Relaxed structures from a DFT study of an O vacancy holding one H in amorphous InGaZnO4 (cooled at 270 K/ps)

They can include metastable forms and reference structures, such as a clean host or a free molecule. Learned potentials proposed many of the starting structures, and made any amorphous part.

A periodic cell (Ga24HIn24O95Zn24, charge +1), relaxed in r2SCAN:
168
Lattice="13.0094 0 0 0 13.0094 0 0 0 13.0094" pbc="T T T"
O 7.303 2.707 0.083
O 6.825 10.225 0.061
O 8.881 7.981 0.276
Ga 8.208 11.387 0.39
O 3.286 2.582 0.484
O 11.827 3.575 0.606
O 3.296 6.082 0.576
Zn 3.805 8.182 0.597
O 12.777 9.989 0.701
O 8.278 0.116 0.814
In 5.37 5.704 0.811
O 11.635 12.504 0.936
O 7.446 5.485 1.214
Zn 10.679 7.397 1.223
O 5.577 7.688 1.49
O 4.124 12.947 1.512
In 7.369 8.908 1.63
O 8.982 10.42 1.761
In 11.061 10.65 1.802
O 1.302 12.185 1.893
Ga 10.879 4.203 1.97
O 0.871 6.956 1.954
In 7.309 3.459 2.131
Zn 0.45 8.856 2.128
O 5.075 4.112 2.216
O 10.113 5.843 2.162
O 3.571 9.268 2.164
Zn 2.6 6.075 2.442
In 2.981 11.209 2.414
In 3.103 2.898 2.476
O 9.47 3.054 2.472
O 1.127 1.96 2.551
O 11.328 8.651 2.566
Zn 7.964 0.27 2.729
In 12.786 0.296 2.762
O 6.743 1.764 3.097
Zn 8.543 6.119 3.161
O 6.608 11.98 3.182
In 5.171 0.448 3.264
Ga 4.809 8.356 3.304
O 2.025 4.439 3.44
O 12.114 4.427 3.458
O 6.552 8.939 3.54
O 1.263 9.93 3.546
Zn 0.155 6.209 3.609
O 4.108 6.631 3.644
O 11.459 11.621 3.617
Ga 0.402 3.14 3.736
O 7.362 4.844 3.944
Zn 5.412 5.093 3.903
O 11.837 1.752 4.027
Ga 10.029 2.139 3.977
O 9.263 0.498 4.12
O 3.694 1.824 4.21
O 9.01 7.76 4.25
O 3.781 12.024 4.152
Ga 10.826 8.24 4.311
Zn 6.996 10.606 4.366
O 11.747 6.71 4.81
Ga 2.147 8.925 4.823
Ga 10.098 12.051 4.837
O 0.648 12.839 4.779
Zn 2.44 0.407 4.861
O 1.467 7.239 4.948
O 4.011 9.086 4.975
In 12.954 10.923 5.133
Zn 10.867 5.034 5.158
O 8.774 10.86 5.254
O 1.059 2.614 5.434
O 9.77 3.298 5.375
Zn 3.134 6.191 5.412
O 11.809 9.286 5.442
O 4.607 4.562 5.555
Zn 8.057 4.226 5.694
In 3.103 3.2 5.771
Zn 12.489 0.99 5.882
Ga 8.288 7.364 5.921
In 4.027 11.078 6
O 1.684 10.164 6.188
O 9.206 5.817 6.303
O 6.53 6.986 6.33
Zn 12.809 7.688 6.342
O 6.211 10.382 6.331
O 11.222 12.414 6.263
O 2.064 4.926 6.622
O 3.126 12.853 6.615
O 11.69 4.587 6.908
Ga 8.031 10.466 6.886
O 6.912 3.536 7.052
O 4.031 6.806 7.122
In 5.201 8.514 7.093
Zn 10.432 2.97 7.218
In 0.477 3.668 7.223
O 8.422 8.699 7.249
In 5.663 5.214 7.304
O 12.252 1.986 7.541
O 11.35 7.678 7.614
O 2.786 2.331 7.779
O 3.799 9.991 7.752
O 1.177 7.881 7.887
Zn 10.208 12.656 7.886
Ga 1.77 9.627 8.038
In 10.56 5.875 8.104
O 9.574 1.475 8.214
O 8.636 11.539 8.226
Ga 2.776 0.501 8.252
In 2.395 6.275 8.319
O -0.001 10.38 8.451
In 7.761 2.425 8.596
O 9.402 4.098 8.742
H 6.34 1.145 8.904
O 4.286 4.684 8.938
Zn 11.841 8.882 8.911
In 7.736 7.831 9.023
O 1.29 4.484 9.085
O 6.902 5.813 9.14
O 1.222 0.179 9.237
Ga 2.952 3.477 9.203
Zn 11.415 1.704 9.322
O 5.69 8.28 9.3
O 4.07 12.899 9.384
Zn 4.052 10.934 9.501
Ga 13.001 11.839 9.535
O 11.32 12.74 9.594
O 9.37 6.761 9.655
O 2.374 9.936 9.832
O 11.883 5.836 9.928
Ga 8.402 4.949 10.046
O 3.154 6.817 10.232
In 8.041 11.468 10.184
Ga 5.671 0.25 10.301
In 5.169 6.204 10.325
O 5.875 11.305 10.341
O 7.29 3.39 10.42
Ga 0.052 4.587 10.502
O 8.015 9.359 10.476
O 12.1 3.017 10.559
O 2.614 2.744 10.805
O 11.111 8.671 10.751
Ga 2.623 8.465 10.914
O 7.573 0.35 10.968
Zn 1.483 1.167 10.97
Ga 10.752 6.685 11.089
In 6.037 9.253 11.342
O 12.746 11.213 11.291
O 5.115 1.379 11.704
O 9.235 5.416 11.713
Zn 9.498 9.176 11.728
Ga 6.058 3.019 11.756
In 11.066 12.588 11.813
O 10.096 1.47 11.932
O 5.001 4.554 11.924
O 6.485 6.999 11.87
O 4.092 8.974 11.924
Zn 12.63 9.2 11.915
O 9.427 11.203 11.907
O 0.989 4.976 12.02
O 12.845 0.929 12.051
O 1.254 8.194 12.061
O 2.453 12.885 12.111
Ga 11.705 2.419 12.289
In 2.873 4.252 12.316
Ga 8.321 1.315 12.421
Ga 8.066 6.378 12.725
O 11.657 6.947 12.688
Ga 3.739 0.844 12.963
Zn 0.576 6.596 12.995
In 0.707 12.033 12.983

A periodic cell (Ga24HIn24O95Zn24, charge +1), relaxed in HSE06:
168
Lattice="13.0094 0 0 0 13.0094 0 0 0 13.0094" pbc="T T T"
O 6.832 10.232 0.04
O 7.304 2.696 0.077
O 8.858 7.973 0.273
Ga 8.219 11.388 0.371
O 3.268 2.587 0.503
O 11.801 3.564 0.609
O 3.302 6.074 0.568
Zn 3.837 8.197 0.586
O 12.757 9.99 0.703
O 8.27 0.106 0.818
In 5.353 5.687 0.825
O 11.646 12.502 0.942
O 7.416 5.456 1.178
Zn 10.66 7.388 1.222
O 5.586 7.675 1.472
O 4.125 12.957 1.528
In 7.357 8.917 1.595
O 8.993 10.41 1.725
In 11.061 10.655 1.806
O 0.869 6.956 1.948
O 1.298 12.162 1.902
Ga 10.868 4.199 1.975
In 7.308 3.461 2.121
Zn 0.434 8.851 2.124
O 3.603 9.299 2.146
O 5.06 4.109 2.222
O 10.095 5.834 2.165
Zn 2.604 6.084 2.432
In 2.996 11.223 2.412
In 3.083 2.903 2.489
O 9.464 3.056 2.485
O 1.124 1.948 2.567
O 11.309 8.654 2.564
Zn 7.945 0.279 2.735
In 12.796 0.286 2.776
O 6.722 1.777 3.076
Zn 8.554 6.122 3.197
O 6.591 12.009 3.236
In 5.161 0.463 3.277
Ga 4.814 8.364 3.291
O 2.003 4.445 3.416
O 12.105 4.412 3.463
O 6.556 8.953 3.496
O 1.27 9.911 3.543
Zn 0.17 6.189 3.606
O 4.119 6.64 3.632
O 11.457 11.617 3.621
Ga 0.394 3.129 3.741
O 7.36 4.839 3.935
Zn 5.407 5.079 3.906
O 11.839 1.74 4.027
Ga 10.033 2.136 3.979
O 9.273 0.495 4.104
O 3.683 1.834 4.217
O 3.773 12.028 4.155
O 9.019 7.758 4.282
Ga 10.834 8.236 4.31
Zn 7.007 10.599 4.364
O 11.762 6.713 4.8
Ga 2.158 8.918 4.822
Ga 10.097 12.055 4.842
O 0.641 12.826 4.792
Zn 2.439 0.398 4.882
O 1.487 7.233 4.937
O 4.015 9.095 4.957
In 12.973 10.901 5.093
Zn 10.879 5.038 5.171
O 8.774 10.868 5.266
O 1.067 2.628 5.438
O 9.774 3.289 5.379
Zn 3.144 6.189 5.41
O 11.814 9.291 5.432
O 4.601 4.557 5.563
Zn 8.063 4.221 5.69
In 3.108 3.194 5.79
Zn 12.47 0.976 5.891
Ga 8.3 7.362 5.95
In 4.041 11.07 5.989
O 1.675 10.149 6.183
O 9.216 5.814 6.303
Zn 12.808 7.692 6.341
O 6.213 10.369 6.332
O 11.193 12.435 6.272
O 6.542 6.987 6.357
O 2.075 4.915 6.634
O 3.139 12.833 6.625
O 11.696 4.601 6.919
Ga 8.028 10.466 6.89
O 6.913 3.552 7.059
O 4.04 6.809 7.117
In 5.209 8.51 7.108
Zn 10.425 2.982 7.227
In 0.472 3.682 7.213
In 5.66 5.219 7.307
O 8.417 8.702 7.268
O 12.252 2.008 7.538
O 11.357 7.673 7.622
O 3.805 9.986 7.727
O 2.82 2.323 7.782
O 1.196 7.869 7.87
Zn 10.187 12.672 7.902
Ga 1.766 9.618 8.03
In 10.564 5.88 8.113
O 9.563 1.493 8.233
O 8.624 11.536 8.235
Ga 2.795 0.498 8.254
In 2.409 6.275 8.31
O 0.008 10.372 8.478
In 7.749 2.433 8.594
O 9.396 4.115 8.735
H 6.358 1.145 8.906
O 4.283 4.691 8.934
Zn 11.823 8.887 8.917
In 7.736 7.832 9.035
O 1.287 4.48 9.075
O 6.893 5.821 9.148
O 1.241 0.172 9.24
Ga 2.95 3.482 9.197
Zn 11.429 1.704 9.321
O 5.703 8.291 9.287
O 4.089 12.899 9.381
Zn 4.064 10.931 9.475
Ga 0.003 11.842 9.541
O 9.37 6.768 9.646
O 11.334 12.743 9.597
O 2.393 9.923 9.808
O 11.872 5.82 9.937
Ga 8.395 4.955 10.036
O 3.171 6.83 10.207
In 8.028 11.467 10.182
Ga 5.668 0.242 10.327
In 5.168 6.202 10.326
O 5.876 11.3 10.342
O 7.286 3.393 10.413
Ga 0.056 4.583 10.499
O 8.008 9.367 10.473
O 12.101 3.017 10.57
O 2.614 2.757 10.8
O 11.107 8.665 10.764
Ga 2.628 8.466 10.902
O 7.558 0.332 10.988
Zn 1.493 1.164 10.977
Ga 10.748 6.677 11.092
In 6.036 9.254 11.329
O 12.757 11.232 11.302
O 5.109 1.384 11.715
O 9.213 5.436 11.697
Zn 9.488 9.18 11.72
Ga 6.064 3.021 11.755
O 6.48 7.016 11.839
In 11.074 12.588 11.811
O 10.095 1.451 11.946
O 4.999 4.55 11.927
O 4.097 8.977 11.906
Zn 12.637 9.216 11.914
O 9.43 11.216 11.889
O 1.005 4.976 12.006
O 1.249 8.191 12.03
O 12.839 0.931 12.053
O 2.445 12.9 12.145
Ga 11.697 2.414 12.291
In 2.874 4.241 12.321
Ga 8.32 1.302 12.429
Ga 8.038 6.379 12.714
O 11.644 6.933 12.691
Ga 3.738 0.855 12.982
Zn 0.569 6.598 12.98
In 0.696 12.053 12.997

A periodic cell (Ga24HIn24O95Zn24, net moment 1 μB), relaxed in r2SCAN:
168
Lattice="13.0094 0 0 0 13.0094 0 0 0 13.0094" pbc="T T T"
Zn 0.671 6.536 0.01
O 6.782 10.256 0.009
Ga 3.868 0.601 0.063
O 7.336 2.587 0.206
O 8.866 7.873 0.307
Ga 8.182 11.48 0.259
O 3.348 2.333 0.51
Zn 4.276 8.817 0.521
O 11.964 3.467 0.708
O 3.214 5.619 0.699
In 5.311 5.676 0.747
O 12.752 10.038 0.716
O 11.665 12.611 0.958
Zn 10.674 7.349 1.223
O 8.437 0.059 1.262
O 7.418 5.445 1.33
O 5.522 7.66 1.479
In 7.34 8.832 1.477
O 4.363 12.777 1.629
In 10.867 10.714 1.676
O 1.358 12.311 1.826
Ga 10.905 4.132 1.97
O 0.87 6.972 1.99
O 8.626 10.497 2.039
O 10.108 5.76 2.133
Zn 0.373 8.876 2.1
In 7.273 3.448 2.212
O 3.654 9.389 2.163
O 5.099 4.067 2.253
In 3.124 2.917 2.443
O 1.13 1.999 2.547
O 9.473 2.968 2.497
Zn 2.59 6.07 2.475
O 11.198 8.71 2.515
In 2.901 11.245 2.489
In 12.766 0.315 2.701
Zn 7.963 0.31 3.015
Zn 8.52 6.084 3.12
O 6.744 1.794 3.302
Ga 4.79 8.406 3.346
O 6.501 9.071 3.411
In 5.159 0.462 3.46
O 12.122 4.43 3.482
O 1.251 9.944 3.506
O 2.098 4.386 3.574
Zn 0.077 6.252 3.6
O 11.397 11.634 3.557
Ga 0.403 3.149 3.738
O 4.091 6.671 3.661
Zn 7.535 10.612 3.765
Zn 5.396 5.128 3.903
O 11.813 1.721 4.032
Ga 10.041 2.15 4.05
O 7.345 4.84 4.004
O 3.651 1.825 4.222
O 3.767 12.015 4.214
O 8.932 7.687 4.258
Ga 10.718 8.292 4.273
O 6.746 12.321 4.311
O 9.225 0.521 4.547
O 0.634 12.834 4.722
O 11.643 6.739 4.762
Ga 2.091 8.94 4.822
Zn 2.418 0.398 4.889
Ga 10.181 11.915 4.92
O 1.397 7.256 4.952
O 3.938 9.097 4.969
O 8.956 10.563 5.092
In 12.928 10.927 5.098
Zn 10.837 5.056 5.183
O 0.985 2.596 5.449
O 9.769 3.352 5.388
Zn 3.109 6.272 5.431
O 11.769 9.291 5.385
In 2.997 3.326 5.633
O 4.569 4.617 5.557
Zn 8.042 4.235 5.735
Zn 12.476 0.967 5.857
Ga 8.253 7.319 5.954
In 4.111 11.04 6.038
In 7.599 0.46 6.12
O 1.567 10.118 6.184
Zn 12.746 7.702 6.3
O 11.296 12.359 6.318
O 9.169 5.791 6.397
O 6.492 6.976 6.383
O 6.091 10.255 6.5
O 2 4.986 6.613
O 3.061 12.789 6.631
Ga 7.939 10.358 6.678
O 11.674 4.554 6.923
O 6.82 3.527 7.038
In 0.473 3.67 7.236
O 3.972 6.836 7.157
O 8.436 8.681 7.248
Zn 10.44 2.913 7.287
In 5.614 5.239 7.312
In 5.162 8.514 7.269
O 8.376 11.943 7.422
O 9.117 1.44 7.541
O 12.206 1.963 7.55
O 11.308 7.636 7.585
O 2.619 2.373 7.713
O 3.64 9.998 7.812
O 1.084 7.851 7.932
Zn 10.102 12.719 7.918
Ga 1.689 9.599 8.033
In 10.573 5.828 8.137
Ga 2.554 0.55 8.158
In 2.351 6.28 8.357
O 12.915 10.335 8.421
In 7.738 2.559 8.61
O 9.404 3.983 8.801
O 4.283 4.664 8.933
Zn 11.874 8.752 8.936
O 1.306 4.464 9.101
In 7.801 7.795 9.052
O 0.974 0.206 9.194
H 6.426 0.988 9.232
Ga 2.958 3.449 9.178
O 6.932 5.742 9.193
O 5.74 8.216 9.334
Zn 12.268 1.478 9.434
O 3.684 0.05 9.485
Ga 12.834 11.732 9.549
O 11.198 12.771 9.548
Zn 3.703 11.008 9.607
O 9.397 6.649 9.696
O 11.905 5.79 9.941
O 2.161 9.888 9.898
Ga 8.437 4.908 10.126
Ga 5.411 0.173 10.195
O 3.179 6.815 10.239
O 5.474 11.374 10.271
In 5.193 6.161 10.382
O 7.34 3.286 10.503
Ga 0.087 4.564 10.537
O 8.09 9.267 10.466
O 12.19 2.982 10.603
O 2.694 2.63 10.752
O 11.165 8.56 10.762
Zn 1.791 0.935 11.003
Ga 2.635 8.438 10.963
Ga 10.797 6.632 11.141
In 6.159 9.621 11.071
O 12.54 11.203 11.287
O 4.238 9.006 11.733
Zn 9.514 9.179 11.669
In 10.687 12.499 11.729
O 5.259 1.153 11.787
Ga 6.114 2.856 11.839
O 9.286 5.334 11.78
O 8.37 12.701 11.759
O 0.02 0.883 11.939
O 4.996 4.341 11.926
O 1.052 4.914 12.025
O 6.437 6.673 12.023
Zn 12.622 9.177 11.967
O 1.274 8.178 12.12
O 10.237 1.522 12.16
O 2.581 12.634 12.2
Ga 11.899 2.319 12.354
In 2.883 4.019 12.351
O 11.716 6.859 12.737
O 9.911 10.743 12.717
Ga 8.539 1.236 12.827
Ga 8.084 6.243 12.805
In 0.568 12.034 12.969

A periodic cell (Ga24HIn24O95Zn24, net moment 1 μB), relaxed in HSE06:
168
Lattice="13.0094 0 0 0 13.0094 0 0 0 13.0094" pbc="T T T"
Ga 3.864 0.616 0.074
O 7.347 2.587 0.194
O 8.842 7.868 0.322
Ga 8.193 11.488 0.266
O 3.329 2.342 0.524
Zn 4.292 8.813 0.508
O 11.943 3.467 0.707
O 3.229 5.62 0.68
In 5.312 5.671 0.742
O 12.748 10.041 0.716
O 11.675 12.609 0.991
Zn 10.66 7.336 1.221
O 8.419 0.065 1.261
O 7.41 5.431 1.322
O 5.532 7.66 1.463
In 7.332 8.854 1.464
O 4.352 12.796 1.643
In 10.874 10.715 1.678
O 1.35 12.281 1.843
Ga 10.901 4.126 1.982
O 0.873 6.967 1.983
O 8.627 10.504 2.032
O 10.106 5.751 2.146
Zn 0.374 8.871 2.092
O 3.67 9.415 2.144
In 7.264 3.449 2.201
O 5.092 4.069 2.244
In 3.116 2.909 2.452
O 9.472 2.968 2.517
Zn 2.602 6.067 2.455
O 11.188 8.709 2.508
In 2.914 11.254 2.491
O 1.129 1.984 2.564
In 12.774 0.306 2.718
Zn 7.957 0.336 3.018
Zn 8.514 6.08 3.125
O 6.716 1.799 3.267
Ga 4.786 8.417 3.329
O 6.495 9.081 3.384
In 5.152 0.468 3.467
O 12.126 4.414 3.489
O 1.255 9.931 3.505
O 2.096 4.382 3.557
Zn 0.098 6.235 3.603
O 4.1 6.681 3.646
O 11.392 11.623 3.566
Ga 0.403 3.136 3.746
Zn 7.53 10.619 3.762
Zn 5.389 5.117 3.897
O 11.816 1.709 4.04
O 7.342 4.83 3.997
Ga 10.049 2.15 4.062
O 3.644 1.826 4.228
O 3.767 12.017 4.218
O 8.939 7.68 4.276
Ga 10.724 8.278 4.262
O 6.737 12.338 4.307
O 9.225 0.523 4.546
O 0.627 12.818 4.736
O 11.661 6.741 4.756
Ga 2.093 8.934 4.822
Zn 2.416 0.384 4.909
O 1.415 7.249 4.94
O 3.932 9.111 4.945
Ga 10.179 11.913 4.926
O 8.931 10.587 5.106
In 12.933 10.904 5.062
Zn 10.851 5.061 5.199
O 9.777 3.348 5.399
Zn 3.118 6.268 5.423
O 11.754 9.296 5.374
O 0.995 2.605 5.454
In 3 3.322 5.64
O 4.562 4.614 5.555
Zn 8.049 4.24 5.731
Zn 12.46 0.949 5.868
Ga 8.263 7.318 5.972
In 4.123 11.029 6.026
In 7.61 0.444 6.127
O 1.537 10.095 6.182
Zn 12.742 7.713 6.301
O 11.269 12.365 6.329
O 9.184 5.793 6.399
O 6.507 6.973 6.412
O 6.085 10.241 6.498
O 2.012 4.972 6.62
O 3.065 12.766 6.643
Ga 7.929 10.357 6.689
O 11.683 4.566 6.939
O 6.82 3.552 7.044
O 3.982 6.838 7.148
In 0.473 3.679 7.226
Zn 10.435 2.918 7.296
In 5.605 5.243 7.307
In 5.169 8.508 7.283
O 8.427 8.683 7.262
O 8.354 11.939 7.44
O 12.21 1.979 7.548
O 9.098 1.442 7.559
O 11.314 7.633 7.597
O 2.644 2.366 7.712
O 3.638 9.986 7.78
O 1.106 7.836 7.912
Zn 10.085 12.717 7.932
Ga 1.683 9.586 8.027
In 10.579 5.833 8.143
Ga 2.563 0.548 8.161
In 2.367 6.278 8.346
O 12.92 10.331 8.453
In 7.732 2.578 8.601
O 9.397 3.991 8.799
O 4.28 4.669 8.925
Zn 11.84 8.773 8.941
O 1.305 4.464 9.089
In 7.8 7.795 9.061
O 0.978 0.21 9.198
H 6.412 0.997 9.227
Ga 2.956 3.454 9.171
O 6.928 5.752 9.208
O 5.752 8.226 9.329
Zn 12.269 1.478 9.428
O 3.688 0.041 9.481
Zn 3.724 11.001 9.566
Ga 12.841 11.74 9.561
O 11.202 12.768 9.557
O 9.398 6.651 9.682
O 2.185 9.877 9.874
O 11.893 5.77 9.951
Ga 8.432 4.915 10.119
Ga 5.403 0.176 10.199
O 3.2 6.826 10.217
O 5.488 11.379 10.25
In 5.194 6.155 10.379
O 7.339 3.285 10.491
Ga 0.094 4.559 10.533
O 8.078 9.247 10.483
O 12.208 2.973 10.612
O 2.692 2.642 10.746
O 11.154 8.56 10.773
Zn 1.783 0.948 11.017
Ga 2.648 8.441 10.95
Ga 10.794 6.629 11.14
In 6.16 9.643 11.062
O 12.545 11.223 11.3
O 4.245 9.022 11.721
Zn 9.509 9.191 11.677
In 10.685 12.498 11.725
O 5.255 1.155 11.791
Ga 6.122 2.854 11.833
O 9.267 5.36 11.768
O 8.391 12.7 11.763
O 4.994 4.325 11.922
O 0.019 0.885 11.96
O 1.068 4.913 12.011
O 6.417 6.645 12.024
Zn 12.63 9.187 11.964
O 1.278 8.176 12.09
O 10.248 1.506 12.173
O 2.569 12.656 12.225
Ga 11.899 2.317 12.359
In 2.891 4.015 12.351
O 11.707 6.859 12.733
O 9.922 10.755 12.723
Ga 8.547 1.232 12.83
Ga 8.066 6.246 12.806
Zn 0.666 6.538 13.002
O 6.793 10.267 13.005
In 0.559 12.05 12.987

A periodic cell (Ga24HIn24O95Zn24, charge -1), relaxed in r2SCAN:
168
Lattice="13.0094 0 0 0 13.0094 0 0 0 13.0094" pbc="T T T"
O 7.281 2.669 0.091
O 6.859 10.131 0.141
O 8.876 7.876 0.328
O 3.247 2.57 0.508
O 11.809 3.429 0.617
O 3.273 6.054 0.563
Zn 3.815 8.158 0.599
Ga 8.243 11.233 0.626
O 12.804 10.039 0.693
O 8.182 0.01 0.841
In 5.357 5.653 0.761
O 11.688 12.631 1.05
O 7.433 5.434 1.212
Zn 10.69 7.364 1.225
O 5.521 7.595 1.525
O 4.169 12.913 1.482
In 7.336 8.694 1.62
In 10.998 10.699 1.723
Ga 10.882 4.152 1.946
O 0.867 6.979 1.944
O 1.343 12.248 1.864
In 7.298 3.458 2.129
O 10.111 5.792 2.146
Zn 0.419 8.884 2.107
O 5.038 4.124 2.232
O 3.587 9.262 2.152
O 8.733 10.368 2.215
Zn 2.6 6.093 2.432
In 2.957 11.195 2.366
In 3.085 2.933 2.497
O 9.455 3.032 2.482
O 11.297 8.68 2.516
O 1.135 1.979 2.582
Zn 7.914 0.305 2.763
In 12.788 0.301 2.767
O 6.693 1.79 3.093
Zn 8.579 6.084 3.192
In 5.124 0.453 3.272
Ga 4.784 8.36 3.341
O 12.105 4.42 3.441
O 1.992 4.48 3.445
O 6.59 12.067 3.418
O 6.541 8.868 3.548
O 1.254 9.933 3.527
Zn 0.162 6.204 3.594
O 11.446 11.575 3.608
O 4.07 6.634 3.677
Ga 0.39 3.142 3.758
O 7.352 4.844 3.95
Zn 5.403 5.12 3.907
Zn 7.466 10.507 3.918
Ga 10.033 2.136 3.991
O 9.267 0.493 4.117
O 11.841 1.765 4.061
O 3.733 12.006 4.117
O 3.674 1.826 4.218
O 9.004 7.755 4.239
Ga 10.816 8.264 4.269
O 11.729 6.721 4.756
Ga 2.127 8.948 4.825
Ga 10.115 12.042 4.822
O 0.637 12.848 4.796
Zn 2.441 0.366 4.866
O 1.443 7.254 4.968
O 3.985 9.088 4.971
Zn 10.851 5.05 5.13
In 12.935 10.923 5.117
O 8.847 10.795 5.245
O 9.759 3.31 5.373
Zn 3.115 6.203 5.434
O 11.798 9.276 5.422
O 1.071 2.637 5.451
O 4.606 4.559 5.56
Zn 8.048 4.235 5.711
In 3.118 3.186 5.798
Zn 12.479 0.994 5.901
Ga 8.262 7.377 5.916
In 4.185 11.081 5.944
O 1.617 10.141 6.182
O 11.226 12.423 6.245
O 9.201 5.837 6.284
O 6.506 6.968 6.29
Zn 12.812 7.702 6.319
O 6.152 10.327 6.433
O 2.081 4.929 6.647
O 3.228 12.837 6.585
Ga 7.953 10.486 6.823
O 11.684 4.623 6.87
O 6.919 3.548 7.072
O 4.029 6.808 7.148
In 5.211 8.504 7.133
Zn 10.396 2.998 7.235
In 0.46 3.71 7.209
O 8.387 8.713 7.237
In 5.665 5.216 7.311
O 12.245 2.036 7.524
O 11.375 7.685 7.611
O 3.76 9.996 7.703
O 2.861 2.305 7.781
O 1.187 7.868 7.92
Zn 10.158 12.648 7.851
Ga 1.804 9.619 8.026
In 10.558 5.893 8.088
O 8.517 11.63 8.103
Ga 2.858 0.469 8.226
O 9.562 1.49 8.213
In 2.399 6.264 8.356
O 0.047 10.345 8.463
In 7.699 2.337 8.61
O 9.411 4.124 8.706
H 6.282 1.157 8.79
O 4.273 4.685 8.947
Zn 11.915 8.839 8.943
O 1.275 4.45 9.095
O 6.905 5.862 9.119
In 7.773 7.893 9.06
O 1.298 0.15 9.186
Ga 2.951 3.457 9.205
Zn 11.445 1.705 9.303
O 5.709 8.31 9.331
O 11.424 12.764 9.407
O 4.13 12.858 9.37
Zn 4.134 10.886 9.454
Ga 0.042 11.836 9.496
O 9.383 6.764 9.652
O 2.433 9.925 9.834
O 11.899 5.816 9.905
Ga 8.388 4.943 9.999
In 8.302 11.571 10.194
In 5.189 6.206 10.34
O 3.173 6.811 10.257
O 5.944 11.287 10.347
Ga 5.678 0.194 10.353
O 7.239 3.43 10.379
Ga 0.021 4.537 10.52
O 12.014 3.011 10.591
O 8.077 9.353 10.561
O 2.582 2.723 10.799
O 11.165 8.613 10.768
O 7.479 0.51 10.918
Zn 1.466 1.128 10.937
Ga 2.657 8.473 10.927
Ga 10.772 6.658 11.078
O 12.696 11.205 11.239
In 6.082 9.337 11.343
In 10.803 12.368 11.542
O 5.046 1.371 11.702
Ga 6.059 2.97 11.734
O 9.241 5.363 11.673
Zn 9.556 9.148 11.789
O 12.771 0.84 11.9
O 4.977 4.502 11.911
O 6.48 6.919 11.917
O 4.144 8.944 11.934
Zn 12.668 9.262 11.907
O 10.039 1.347 11.965
O 0.977 4.963 12.016
O 1.263 8.195 12.048
O 2.392 12.887 12.132
Ga 11.642 2.266 12.295
In 2.852 4.22 12.312
Ga 8.267 1.23 12.459
Ga 8.083 6.29 12.715
O 11.646 6.83 12.703
O 9.914 10.748 12.84
Ga 3.69 0.83 12.973
Zn 0.581 6.603 12.977
In 0.558 12.109 12.99
